Relaxed structures from a DFT study of an N dangling bond (backed by two Si) near the interface of Si3N4 on the polar faces of GaN

They can include metastable forms and reference structures, such as a clean host or a free molecule. Learned potentials proposed many of the starting structures, and made any amorphous part.

A reaction's end (Ga75H22N146Si50, net moment 1 μB), relaxed in r2SCAN:
293
Lattice="11.4786 0 0 -0.4415 11.4701 0 -0.2932 -0.2245 23.9293" pbc="T T T"
H 7.244 10.296 0.027
N 10.158 1.23 0.447
N 0.03 6.63 0.548
N 9.18 4.401 0.682
N 1.685 0.433 0.841
N 6.994 1.962 0.794
N 3.84 2.716 0.834
N 0.76 3.567 0.841
N 6.137 4.978 0.764
N 2.167 8.856 0.831
N 10.539 9.636 0.784
N 4.302 11.089 0.788
N 3.058 5.776 0.861
N 8.304 7.355 0.93
N 5.265 8.077 0.893
N 7.417 10.403 1.015
Ga 8.737 2.498 1.254
Ga 9.232 10.972 1.319
Ga 0.403 1.678 1.361
Ga 5.692 3.169 1.407
Ga 10.946 4.874 1.419
Ga 4.754 6.259 1.411
Ga 1.784 7.028 1.365
Ga 10.134 7.841 1.351
Ga 0.842 10.183 1.386
Ga 6.528 0.272 1.451
Ga 3.372 0.904 1.453
Ga 2.584 4.085 1.463
Ga 7.848 5.56 1.462
Ga 3.917 9.336 1.494
Ga 6.998 8.613 1.562
N 0.355 1.741 3.337
N 8.796 2.505 3.271
N 10.966 4.833 3.339
N 10.106 7.847 3.312
N 9.22 10.938 3.298
N 6.533 0.197 3.403
N 3.474 0.949 3.404
N 5.655 3.259 3.367
N 2.571 4.002 3.405
N 7.876 5.549 3.381
N 4.816 6.316 3.382
N 1.693 7.089 3.35
N 3.91 9.363 3.413
N 0.815 10.123 3.36
N 7.002 8.612 3.465
Ga 1.683 0.451 3.987
Ga 10.091 1.237 3.992
Ga 7.012 1.996 3.962
Ga 3.902 2.734 4.028
Ga 0.804 3.51 3.996
Ga 9.211 4.267 3.984
Ga 6.102 5.029 4.02
Ga 3.026 5.806 3.982
Ga -0.051 6.602 4.015
Ga 8.351 7.335 4.018
Ga 2.122 8.861 4.02
Ga 10.531 9.648 3.975
Ga 7.456 10.428 4.008
Ga 5.229 8.082 4.059
Ga 4.344 11.157 4.056
N 7.008 1.988 5.932
N 9.216 4.275 5.935
N 3.024 5.805 5.946
N 10.528 9.648 5.934
N 1.689 0.457 5.959
N 10.092 1.224 5.955
N 3.904 2.743 5.978
N 0.811 3.511 5.951
N 6.115 5.032 5.961
N -0.065 6.583 5.961
N 8.343 7.345 5.958
N 5.227 8.096 5.993
N 2.132 8.876 5.968
N 7.454 10.415 5.96
N 4.344 11.16 5.999
Ga 6.56 0.209 6.602
Ga 3.447 0.965 6.622
Ga 0.38 1.732 6.62
Ga 8.763 2.493 6.587
Ga 5.674 3.244 6.595
Ga 2.579 4.023 6.599
Ga 10.981 4.789 6.589
Ga 7.884 5.553 6.564
Ga 4.785 6.299 6.6
Ga 1.715 7.086 6.591
Ga 10.104 7.879 6.599
Ga 7.004 8.626 6.579
Ga 3.896 9.372 6.614
Ga 0.809 10.15 6.617
Ga 9.215 10.911 6.611
N 8.759 2.498 8.54
N 5.669 3.237 8.546
N 10.996 4.792 8.541
N 7.88 5.567 8.502
N 4.792 6.289 8.547
N 1.722 7.089 8.532
N 10.11 7.905 8.548
N 6.998 8.631 8.523
N 6.548 0.197 8.563
N 3.448 0.967 8.576
N 0.389 1.729 8.59
N 2.582 4.019 8.558
N 3.895 9.359 8.554
N 0.817 10.146 8.586
N 9.213 10.909 8.572
Ga 9.208 4.303 9.126
Ga -0.05 6.604 9.132
Ga 8.336 7.356 9.12
Ga 5.236 8.083 9.142
Ga 10.089 1.228 9.193
Ga 6.994 1.98 9.194
Ga 3.9 2.749 9.221
Ga 0.837 3.513 9.237
Ga 6.13 5.017 9.16
Ga 3.017 5.801 9.198
Ga 2.135 8.86 9.22
Ga 7.441 10.402 9.196
Ga 4.32 11.144 9.185
Ga 1.706 0.441 9.275
Ga 10.547 9.68 9.281
N 9.204 4.344 11.049
N -0.052 6.641 11.05
N 8.347 7.379 11.035
N 10.067 1.243 11.131
N 6.144 4.984 11.114
N 3.011 5.804 11.144
N 5.249 8.046 11.079
N 4.279 11.097 11.122
N 1.71 0.424 11.245
N 6.997 1.964 11.165
N 3.902 2.753 11.176
N 0.835 3.525 11.234
N 2.149 8.835 11.178
N 7.423 10.402 11.168
N 10.555 9.742 11.313
Ga 10.973 4.871 11.637
Ga 6.468 0.165 11.741
Ga 8.782 2.567 11.694
Ga 7.876 5.624 11.715
Ga 4.801 6.252 11.71
Ga 10.096 7.898 11.729
Ga 7.002 8.589 11.703
Ga 3.934 9.284 11.747
Ga 0.355 1.708 11.845
Ga 5.67 3.216 11.78
Ga 1.681 7.053 11.814
Ga 3.473 0.96 11.878
Ga 2.612 4.051 11.919
Ga 9.13 11.001 11.866
Ga 0.93 10.108 12.002
H 3.626 1.084 13.444
H 0.224 1.505 13.384
N 8.982 2.951 13.542
N 6.095 0.04 13.586
N 10.821 5.211 13.562
N 8.096 5.771 13.631
N 5.026 6.104 13.609
N 10.005 7.822 13.628
N 6.992 8.282 13.593
N 1.414 7.128 13.738
N 4.069 8.684 13.743
N 2.965 4.287 13.79
N 9.05 -0.016 13.921
N 5.601 3.146 13.898
H 0.007 4.541 13.984
N 1.571 9.813 13.962
H 6.57 3.428 14.097
Si 9.188 4.578 14.06
Si 8.41 7.417 14.147
H 4.275 9.624 14.118
Si 5.505 7.614 14.196
Si -0.206 6.841 14.262
H 0.475 2.642 14.441
Si 4.56 4.656 14.365
Si 2.392 8.338 14.481
H 9.341 10.945 14.469
Si 5.696 1.388 14.649
Si 6.984 11.18 14.62
Si 8.884 1.712 14.702
N 0.57 3.399 15.123
N 7.329 1.372 15.293
Si 2.178 3.92 15.25
Si 0.892 10.581 15.259
N 1.52 0.785 15.521
N 9.297 4.357 15.715
N 10.667 10.628 15.686
N 3.332 2.732 15.836
N 10.129 1.837 15.91
N 5.701 7.644 15.909
N 8.474 7.854 15.856
N 6.604 10.169 15.924
N 4.715 0.545 15.981
N -0.378 6.798 16.015
N 4.675 4.816 16.1
Si 10.658 3.458 16.164
N 2.812 8.042 16.169
Si -0.1 0.786 16.293
Si 2.997 1.185 16.312
H 9.088 5.113 16.349
N 1.945 5.261 16.388
Si 7.047 8.582 16.445
H 6.924 4.325 16.637
H 7.194 3.666 16.838
Si 9.809 7.581 16.898
Si 4.38 7.929 16.898
N 1.286 10.011 16.902
Si 5.312 10.868 16.937
Si 4.471 3.311 16.985
Si 3.431 5.401 17.208
Si 0.499 5.754 17.155
Si -0.365 10.18 17.307
N 4.255 9.588 17.515
N 11.092 4.2 17.618
Si 2.517 9.166 17.61
N 5.422 2.192 17.79
N 2.53 1.357 17.948
H 6.799 6.087 17.869
N -0.149 0.297 18.015
N 10.298 8.905 17.951
N 9.398 6.428 18.085
N 4.058 6.704 18.103
N 6.884 0.092 18.181
N 3.458 4.013 18.212
N 7.093 8.753 18.16
H 1.89 0.663 18.305
H 8.759 2.121 18.609
N 0.604 6.744 18.595
Si 7.93 5.996 18.802
Si 7.389 10.336 18.897
Si 2.638 2.731 18.958
Si 10.065 3.875 19.049
Si 5.916 1.207 19.126
N 9.637 2.194 19.12
N 8.353 4.425 19.33
N 2.113 8.844 19.344
Si 10.359 0.676 19.432
Si 10.563 6.507 19.374
N 8.984 10.658 19.524
Si 6.499 8.114 19.729
Si 10.115 9.285 19.657
Si 4.266 6.28 19.827
N 4.969 -0.071 19.965
N 1.239 3.017 19.962
Si 1.602 7.263 19.951
N 10.912 4.976 20.08
N 3.712 2.332 20.209
N 5.417 4.908 20.158
N 6.356 2.49 20.269
N 2.561 5.856 20.281
N 7.497 6.852 20.262
N 9.895 7.761 20.324
N 4.889 7.92 20.278
N 6.638 9.743 20.327
Si 7.102 4.041 20.416
N 2.135 0.305 20.527
Si 1.102 4.643 20.618
N -0.026 9.874 20.612
Si 1.719 10.055 20.596
Si 4.863 3.379 20.737
Si 3.764 0.748 20.806
Si 4.773 9.728 20.818
N 10.982 0.923 21.145
Si 1.124 1.59 21.064
H -0.386 10.69 21.124
Si 8.693 7.365 21.482
H 0.162 8.229 21.533
N 0.699 7.362 21.571
N 3.135 9.86 21.692
Si 7.257 10.086 21.926
N 8.355 0.281 22.158
N 7.364 4.264 22.158
N 0.765 4.825 22.327
N 8.206 8.74 22.331
N 4.537 3.628 22.413
N 9.54 6.018 22.37
N 5.528 10.137 22.415
N 4.081 0.929 22.482
Si 9.801 1.25 22.506
N 1.672 2.299 22.543
N 10.122 3.025 22.522
H 7.569 0.799 22.57
H 5.526 6.109 22.56
Si -0.168 6.234 22.657
Si 8.968 4.382 22.832
Si 5.799 4.708 22.944
Si 3.432 2.403 23.039
Si 0.379 3.346 23.049
Si 4.048 10.819 22.968
H 1.934 8.631 23.738
H 10.172 9.396 23.692
H 7.956 7.285 23.849
H 5.012 7.911 23.803

A reaction's end (Ga75H22N146Si50, net moment 1 μB), relaxed in r2SCAN:
293
Lattice="11.4786 0 0 -0.4415 11.4701 0 -0.2932 -0.2245 23.9293" pbc="T T T"
H 7.244 10.304 0.025
N 10.161 1.233 0.448
N 0.033 6.63 0.547
N 9.184 4.405 0.691
N 1.686 0.434 0.843
N 6.994 1.967 0.8
N 3.84 2.715 0.842
N 0.763 3.567 0.841
N 6.131 4.981 0.769
N 2.168 8.858 0.832
N 10.539 9.637 0.785
N 4.303 11.092 0.785
N 3.058 5.778 0.866
N 8.304 7.356 0.929
N 5.265 8.08 0.895
N 7.418 10.405 1.014
Ga 8.739 2.5 1.255
Ga 10.136 7.841 1.349
Ga 9.233 10.974 1.319
Ga 6.529 0.275 1.45
Ga 0.404 1.68 1.362
Ga 5.692 3.172 1.412
Ga 10.951 4.876 1.422
Ga 4.753 6.263 1.416
Ga 1.785 7.031 1.366
Ga 0.842 10.184 1.387
Ga 3.373 0.902 1.457
Ga 2.584 4.087 1.467
Ga 7.846 5.561 1.462
Ga 3.917 9.339 1.494
Ga 6.999 8.616 1.56
N 0.357 1.743 3.339
N 8.797 2.506 3.272
N 10.968 4.834 3.342
N 10.107 7.849 3.312
N 9.221 10.94 3.299
N 6.534 0.198 3.403
N 3.474 0.95 3.407
N 5.655 3.262 3.372
N 2.571 4.004 3.409
N 7.876 5.551 3.382
N 4.816 6.319 3.386
N 1.694 7.091 3.352
N 3.91 9.366 3.413
N 0.816 10.125 3.361
N 7.003 8.614 3.464
Ga 1.682 0.452 3.989
Ga 10.092 1.238 3.993
Ga 7.013 1.998 3.961
Ga 3.901 2.736 4.03
Ga 0.804 3.511 4
Ga 9.212 4.269 3.984
Ga 6.103 5.032 4.022
Ga 3.025 5.809 3.984
Ga -0.051 6.604 4.017
Ga 8.352 7.337 4.017
Ga 2.122 8.864 4.022
Ga 10.532 9.649 3.976
Ga 7.457 10.429 4.007
Ga 5.23 8.085 4.058
Ga 4.345 11.159 4.057
N 7.009 1.989 5.932
N 9.216 4.276 5.935
N 3.023 5.807 5.948
N 10.53 9.649 5.936
N 1.688 0.459 5.962
N 10.094 1.225 5.957
N 3.903 2.745 5.98
N 0.81 3.512 5.955
N 6.116 5.034 5.963
N -0.065 6.585 5.964
N 8.345 7.346 5.958
N 5.228 8.097 5.992
N 2.131 8.878 5.971
N 7.456 10.416 5.959
N 4.344 11.161 6
Ga 6.561 0.21 6.599
Ga 3.447 0.967 6.622
Ga 0.381 1.733 6.625
Ga 8.764 2.494 6.587
Ga 5.675 3.245 6.593
Ga 2.578 4.026 6.601
Ga 10.981 4.79 6.592
Ga 7.886 5.555 6.564
Ga 4.785 6.302 6.601
Ga 1.714 7.088 6.594
Ga 10.104 7.88 6.601
Ga 7.005 8.627 6.577
Ga 3.895 9.373 6.613
Ga 0.81 10.153 6.622
Ga 9.217 10.913 6.611
N 8.761 2.499 8.54
N 5.669 3.239 8.544
N 10.995 4.793 8.544
N 7.882 5.568 8.501
N 4.79 6.291 8.547
N 1.72 7.091 8.536
N 6.998 8.629 8.52
N 6.55 0.196 8.561
N 3.447 0.969 8.578
N 0.391 1.729 8.599
N 2.579 4.021 8.559
N 10.111 7.908 8.55
N 3.894 9.358 8.552
N 0.819 10.151 8.594
N 9.217 10.911 8.571
Ga 9.207 4.303 9.128
Ga -0.052 6.604 9.137
Ga 8.337 7.357 9.121
Ga 5.236 8.084 9.142
Ga 10.088 1.23 9.197
Ga 6.995 1.98 9.189
Ga 3.9 2.753 9.217
Ga 0.836 3.516 9.241
Ga 6.13 5.019 9.157
Ga 3.015 5.803 9.2
Ga 2.136 8.861 9.224
Ga 7.446 10.399 9.187
Ga 4.32 11.143 9.175
Ga 1.71 0.445 9.287
Ga 10.548 9.682 9.285
N 8.348 7.38 11.035
N 10.066 1.245 11.137
N 9.201 4.342 11.052
N 6.143 4.987 11.108
N 3.008 5.804 11.145
N -0.056 6.639 11.056
N 5.248 8.048 11.078
N 4.279 11.095 11.11
N 6.995 1.961 11.158
N 3.899 2.76 11.173
N 0.831 3.529 11.238
N 2.148 8.835 11.181
N 7.433 10.394 11.155
N 1.723 0.431 11.273
N 10.558 9.745 11.319
Ga 10.966 4.871 11.647
Ga 6.48 0.154 11.712
Ga 8.775 2.566 11.699
Ga 7.872 5.626 11.712
Ga 4.799 6.253 11.707
Ga 10.095 7.9 11.733
Ga 7.001 8.588 11.704
Ga 5.672 3.22 11.777
Ga 1.678 7.053 11.818
Ga 3.935 9.284 11.753
Ga 3.497 0.967 11.861
Ga 0.353 1.714 11.855
Ga 2.606 4.055 11.924
Ga 9.129 11.001 11.869
Ga 0.931 10.105 12.013
H 3.803 1.128 13.448
H 0.21 1.522 13.392
N 6.098 -0.03 13.541
N 8.943 2.951 13.552
N 10.801 5.201 13.577
N 8.085 5.777 13.627
N 5.016 6.098 13.604
N 10 7.82 13.631
N 6.985 8.281 13.595
N 1.405 7.125 13.74
N 4.06 8.677 13.745
N 2.954 4.271 13.798
N 9.025 -0.013 13.931
N 5.578 3.13 13.861
H -0.01 4.534 13.998
N 1.567 9.812 13.962
H 6.551 3.37 14.09
Si 9.158 4.576 14.066
Si 8.403 7.419 14.149
H 4.266 9.615 14.125
Si 5.497 7.606 14.197
Si -0.215 6.836 14.266
H 0.45 2.652 14.45
Si 4.56 4.642 14.356
Si 2.386 8.333 14.483
H 9.322 10.959 14.481
Si 5.577 1.308 14.558
Si 6.956 11.16 14.613
Si 8.828 1.707 14.707
N 0.553 3.395 15.147
N 7.244 1.36 15.26
Si 2.175 3.9 15.264
Si 0.889 10.59 15.255
N 1.512 0.797 15.507
N 9.236 4.354 15.733
N 10.663 10.635 15.68
N 3.359 2.725 15.845
N 4.645 0.438 15.896
N 10.092 1.835 15.907
N 5.693 7.64 15.909
N 8.469 7.851 15.858
N 6.588 10.164 15.928
N -0.384 6.786 16.017
N 4.709 4.817 16.09
Si 10.622 3.456 16.172
N 2.804 8.036 16.172
Si -0.112 0.796 16.283
Si 3.012 1.164 16.281
H 9.072 5.137 16.351
N 1.954 5.249 16.395
Si 7.038 8.579 16.445
Si 9.806 7.577 16.901
Si 4.375 7.919 16.904
N 1.285 10.019 16.898
Si 5.268 10.854 16.918
Si 4.522 3.326 16.981
H 6.378 2.019 17.067
H 7.923 3.182 17.181
Si 3.447 5.384 17.204
Si 0.503 5.747 17.155
Si -0.368 10.189 17.301
N 4.247 9.568 17.535
N 11.076 4.199 17.617
Si 2.509 9.16 17.605
N 5.651 2.316 17.722
H 6.817 6.021 17.848
N 2.584 1.341 17.93
N 10.301 8.907 17.945
N -0.153 0.307 18.005
N 9.4 6.425 18.091
N 4.065 6.688 18.104
N 6.853 0.108 18.174
N 3.488 3.992 18.2
N 7.087 8.758 18.157
H 2.033 0.603 18.341
H 8.803 2.139 18.566
N 0.609 6.742 18.59
Si 7.932 5.981 18.807
Si 2.667 2.719 18.94
Si 7.373 10.352 18.884
N 9.648 2.195 19.138
Si 10.072 3.875 19.065
Si 5.912 1.258 19.158
N 2.109 8.843 19.341
Si 10.363 0.675 19.428
N 8.374 4.43 19.373
Si 10.571 6.503 19.375
N 8.98 10.661 19.511
Si 10.111 9.287 19.65
Si 6.502 8.118 19.724
Si 4.28 6.268 19.829
Si 1.608 7.26 19.946
N 4.976 -0.076 19.96
N 1.297 3.018 19.972
N 3.809 2.292 20.127
N 10.94 4.971 20.081
N 5.431 4.894 20.17
N 2.569 5.852 20.278
N 7.499 6.857 20.254
N 9.902 7.76 20.322
N 4.895 7.915 20.276
N 6.64 9.747 20.322
N 6.399 2.465 20.367
Si 7.121 4.024 20.449
N 2.142 0.311 20.515
Si 1.132 4.646 20.62
N -0.027 9.881 20.603
Si 1.718 10.056 20.59
Si 3.775 0.733 20.802
Si 4.895 3.361 20.756
Si 4.78 9.728 20.81
N 10.989 0.928 21.144
Si 1.13 1.59 21.062
H -0.388 10.692 21.121
Si 8.696 7.365 21.476
H 0.167 8.226 21.526
N 0.708 7.362 21.568
N 3.138 9.868 21.684
Si 7.262 10.088 21.921
N 8.363 0.279 22.154
N 7.363 4.291 22.185
N 0.778 4.825 22.329
N 8.209 8.741 22.325
N 4.518 3.631 22.416
N 9.548 6.02 22.368
N 5.531 10.139 22.411
H 7.563 0.816 22.51
N 4.079 0.933 22.478
Si 9.803 1.254 22.505
N 1.676 2.295 22.544
N 10.122 3.03 22.525
H 5.497 6.115 22.567
Si -0.16 6.233 22.653
Si 8.97 4.391 22.843
Si 5.786 4.717 22.949
Si 0.382 3.348 23.049
Si 4.052 10.822 22.965
Si 3.429 2.401 23.05
H 1.933 8.632 23.739
H 10.173 9.397 23.692
H 7.957 7.286 23.847
H 5.011 7.911 23.804

A reaction's end (Ga75H22N146Si50, net moment 1 μB), relaxed in r2SCAN:
293
Lattice="11.4786 0 0 -0.4415 11.4701 0 -0.2932 -0.2245 23.9293" pbc="T T T"
H 7.242 10.297 0.025
N 10.159 1.231 0.449
N 0.03 6.63 0.546
N 9.182 4.401 0.682
N 1.686 0.433 0.84
N 6.995 1.961 0.795
N 3.842 2.716 0.834
N 0.761 3.566 0.843
N 6.137 4.976 0.765
N 2.167 8.855 0.83
N 10.539 9.636 0.783
N 4.303 11.088 0.788
N 3.059 5.775 0.861
N 8.304 7.354 0.928
N 5.265 8.076 0.892
N 7.417 10.402 1.014
Ga 8.738 2.497 1.255
Ga 10.134 7.841 1.349
Ga 9.232 10.971 1.318
Ga 0.403 1.678 1.361
Ga 5.693 3.168 1.408
Ga 10.948 4.874 1.419
Ga 4.754 6.259 1.41
Ga 1.784 7.028 1.363
Ga 0.842 10.183 1.384
Ga 6.528 0.271 1.45
Ga 3.373 0.904 1.452
Ga 2.586 4.084 1.462
Ga 7.848 5.559 1.46
Ga 3.917 9.335 1.494
Ga 6.998 8.612 1.56
N 0.355 1.741 3.337
N 8.795 2.504 3.27
N 10.966 4.832 3.339
N 1.693 7.088 3.349
N 10.105 7.847 3.31
N 9.219 10.937 3.297
N 6.533 0.196 3.402
N 3.474 0.948 3.402
N 5.655 3.259 3.367
N 2.571 4.002 3.405
N 7.875 5.549 3.38
N 4.816 6.316 3.381
N 3.909 9.362 3.412
N 0.815 10.123 3.359
N 7.002 8.612 3.463
Ga 1.682 0.45 3.986
Ga 10.091 1.236 3.991
Ga 7.012 1.995 3.961
Ga 3.901 2.734 4.027
Ga 0.803 3.51 3.995
Ga 9.21 4.267 3.983
Ga 6.102 5.029 4.019
Ga 3.025 5.806 3.98
Ga -0.052 6.602 4.014
Ga 8.351 7.335 4.016
Ga 2.121 8.861 4.019
Ga 10.531 9.647 3.974
Ga 7.455 10.427 4.006
Ga 5.229 8.082 4.057
Ga 4.343 11.157 4.054
N 7.006 1.987 5.931
N 9.214 4.275 5.934
N 3.022 5.805 5.945
N 10.527 9.648 5.933
N 1.687 0.457 5.958
N 10.091 1.223 5.954
N 3.902 2.743 5.977
N 0.809 3.511 5.95
N 6.114 5.032 5.96
N -0.066 6.583 5.96
N 8.342 7.344 5.957
N 5.226 8.095 5.991
N 2.13 8.875 5.967
N 7.452 10.415 5.958
N 4.342 11.159 5.997
Ga 6.558 0.209 6.599
Ga 3.446 0.965 6.62
Ga 0.379 1.732 6.619
Ga 8.762 2.492 6.585
Ga 5.673 3.243 6.593
Ga 2.577 4.023 6.598
Ga 10.98 4.789 6.588
Ga 7.883 5.553 6.562
Ga 4.784 6.299 6.599
Ga 1.713 7.085 6.59
Ga 10.102 7.878 6.598
Ga 7.003 8.625 6.577
Ga 3.894 9.371 6.611
Ga 0.808 10.15 6.616
Ga 9.214 10.911 6.609
N 8.757 2.498 8.538
N 5.667 3.237 8.545
N 10.993 4.791 8.54
N 7.878 5.567 8.499
N 4.789 6.289 8.546
N 1.719 7.089 8.532
N 10.108 7.905 8.546
N 6.995 8.63 8.52
N 6.545 0.196 8.56
N 3.445 0.967 8.574
N 0.387 1.729 8.59
N 2.579 4.019 8.557
N 3.892 9.358 8.551
N 0.815 10.147 8.585
N 9.211 10.909 8.57
Ga 9.205 4.303 9.123
Ga -0.053 6.604 9.132
Ga 8.334 7.356 9.117
Ga 5.233 8.082 9.14
Ga 10.086 1.228 9.191
Ga 6.992 1.978 9.19
Ga 3.897 2.749 9.218
Ga 0.835 3.513 9.237
Ga 6.127 5.017 9.158
Ga 3.014 5.801 9.198
Ga 2.133 8.86 9.219
Ga 7.439 10.4 9.191
Ga 4.317 11.143 9.179
Ga 1.704 0.442 9.275
Ga 10.545 9.68 9.279
N 9.2 4.344 11.045
N 8.344 7.38 11.032
N 10.064 1.244 11.129
N 6.141 4.984 11.111
N 3.007 5.804 11.144
N -0.056 6.641 11.05
N 5.245 8.045 11.078
N 4.274 11.096 11.115
N 1.708 0.425 11.247
N 6.994 1.961 11.162
N 3.897 2.754 11.174
N 0.832 3.527 11.235
N 2.145 8.834 11.177
N 7.42 10.4 11.162
N 10.552 9.742 11.31
Ga 10.967 4.871 11.639
Ga 6.464 0.161 11.731
Ga 8.778 2.568 11.689
Ga 7.872 5.625 11.708
Ga 4.798 6.25 11.711
Ga 10.093 7.898 11.727
Ga 6.998 8.589 11.7
Ga 3.931 9.283 11.745
Ga 0.352 1.709 11.846
Ga 5.667 3.215 11.774
Ga 1.677 7.053 11.814
Ga 3.473 0.96 11.873
Ga 2.609 4.053 11.922
Ga 9.127 11 11.86
Ga 0.926 10.107 12.001
H 3.647 1.089 13.442
H 0.218 1.511 13.385
N 8.974 2.952 13.539
N 6.081 0.013 13.572
N 10.807 5.212 13.565
N 8.088 5.776 13.622
N 5.024 6.098 13.611
N 10.001 7.825 13.627
N 6.987 8.285 13.592
N 1.408 7.129 13.737
N 4.062 8.68 13.741
N 2.962 4.287 13.795
N 9.044 -0.022 13.911
N 5.594 3.134 13.886
H -0.007 4.542 13.988
N 1.565 9.814 13.96
H 6.564 3.408 14.091
Si 9.171 4.581 14.061
Si 8.405 7.419 14.144
H 4.272 9.62 14.113
Si 5.5 7.611 14.195
Si -0.212 6.842 14.26
H 0.451 2.657 14.443
Si 4.564 4.646 14.367
Si 2.387 8.338 14.48
H 9.335 10.94 14.46
Si 5.675 1.369 14.625
Si 6.974 11.164 14.604
Si 8.874 1.704 14.687
N 0.55 3.41 15.13
Si 2.165 3.919 15.25
N 7.312 1.358 15.261
Si 0.883 10.584 15.255
N 1.507 0.789 15.518
N 9.25 4.359 15.721
N 10.657 10.631 15.682
N 3.318 2.731 15.833
N 10.111 1.84 15.905
N 5.696 7.644 15.907
N 8.472 7.851 15.854
N 6.601 10.167 15.92
N 4.703 0.537 15.968
N -0.378 6.794 16.012
N 4.711 4.796 16.107
Si 10.627 3.467 16.167
N 2.808 8.045 16.169
Si -0.114 0.791 16.289
Si 2.983 1.185 16.314
H 9.057 5.129 16.345
N 1.958 5.261 16.389
Si 7.044 8.579 16.442
Si 9.808 7.578 16.896
Si 4.377 7.931 16.898
N 1.278 10.012 16.896
Si 5.308 10.868 16.932
Si 4.464 3.297 16.979
H 7.641 2.568 17.126
Si 3.45 5.393 17.208
Si 0.506 5.755 17.152
Si -0.372 10.182 17.302
H 7.798 3.209 17.46
N 4.252 9.59 17.513
N 11.083 4.204 17.616
Si 2.512 9.17 17.606
N 5.353 2.146 17.791
H 6.825 6.02 17.843
N 2.511 1.354 17.949
N 10.294 8.905 17.948
N -0.157 0.298 18.011
N 9.404 6.428 18.087
N 4.068 6.701 18.1
N 6.883 0.093 18.175
N 3.462 4.009 18.212
N 7.09 8.753 18.157
H 1.837 0.681 18.285
H 8.808 2.136 18.592
N 0.611 6.75 18.589
Si 7.94 5.989 18.804
Si 7.39 10.338 18.894
Si 2.64 2.726 18.957
Si 5.912 1.2 19.126
N 9.66 2.198 19.149
Si 10.088 3.875 19.071
N 2.116 8.846 19.341
Si 10.366 0.675 19.441
N 8.383 4.438 19.37
Si 10.572 6.51 19.372
N 8.986 10.658 19.525
Si 6.498 8.118 19.725
Si 10.115 9.284 19.655
Si 4.273 6.28 19.826
Si 1.607 7.264 19.948
N 4.971 -0.076 19.968
N 1.245 3.018 19.967
N 10.937 4.985 20.083
N 3.716 2.329 20.208
N 5.423 4.909 20.159
N 6.36 2.492 20.255
N 2.568 5.858 20.281
N 7.495 6.856 20.253
N 9.897 7.76 20.323
N 4.89 7.922 20.276
N 6.639 9.746 20.324
Si 7.112 4.037 20.424
N 2.137 0.304 20.531
Si 1.119 4.646 20.624
N -0.024 9.873 20.606
Si 1.721 10.055 20.595
Si 4.867 3.378 20.731
Si 3.766 0.746 20.807
Si 4.774 9.727 20.819
Si 1.129 1.589 21.07
H -0.384 10.687 21.124
N 10.99 0.915 21.156
Si 8.693 7.363 21.477
H 0.166 8.229 21.53
N 0.703 7.363 21.568
N 3.136 9.858 21.693
Si 7.259 10.085 21.924
N 8.359 0.279 22.16
N 7.365 4.259 22.164
N 0.773 4.826 22.332
N 8.205 8.737 22.327
N 4.54 3.625 22.409
N 9.541 6.015 22.366
N 5.53 10.135 22.415
N 4.085 0.927 22.483
Si 9.805 1.249 22.509
N 1.677 2.299 22.547
N 10.127 3.025 22.523
H 7.572 0.799 22.569
H 5.529 6.107 22.561
Si -0.166 6.233 22.654
Si 8.972 4.381 22.833
Si 5.8 4.706 22.945
Si 3.436 2.402 23.039
Si 4.05 10.817 22.968
Si 0.383 3.347 23.051
H 1.934 8.63 23.737
H 10.173 9.395 23.691
H 7.956 7.285 23.847
H 5.011 7.91 23.802
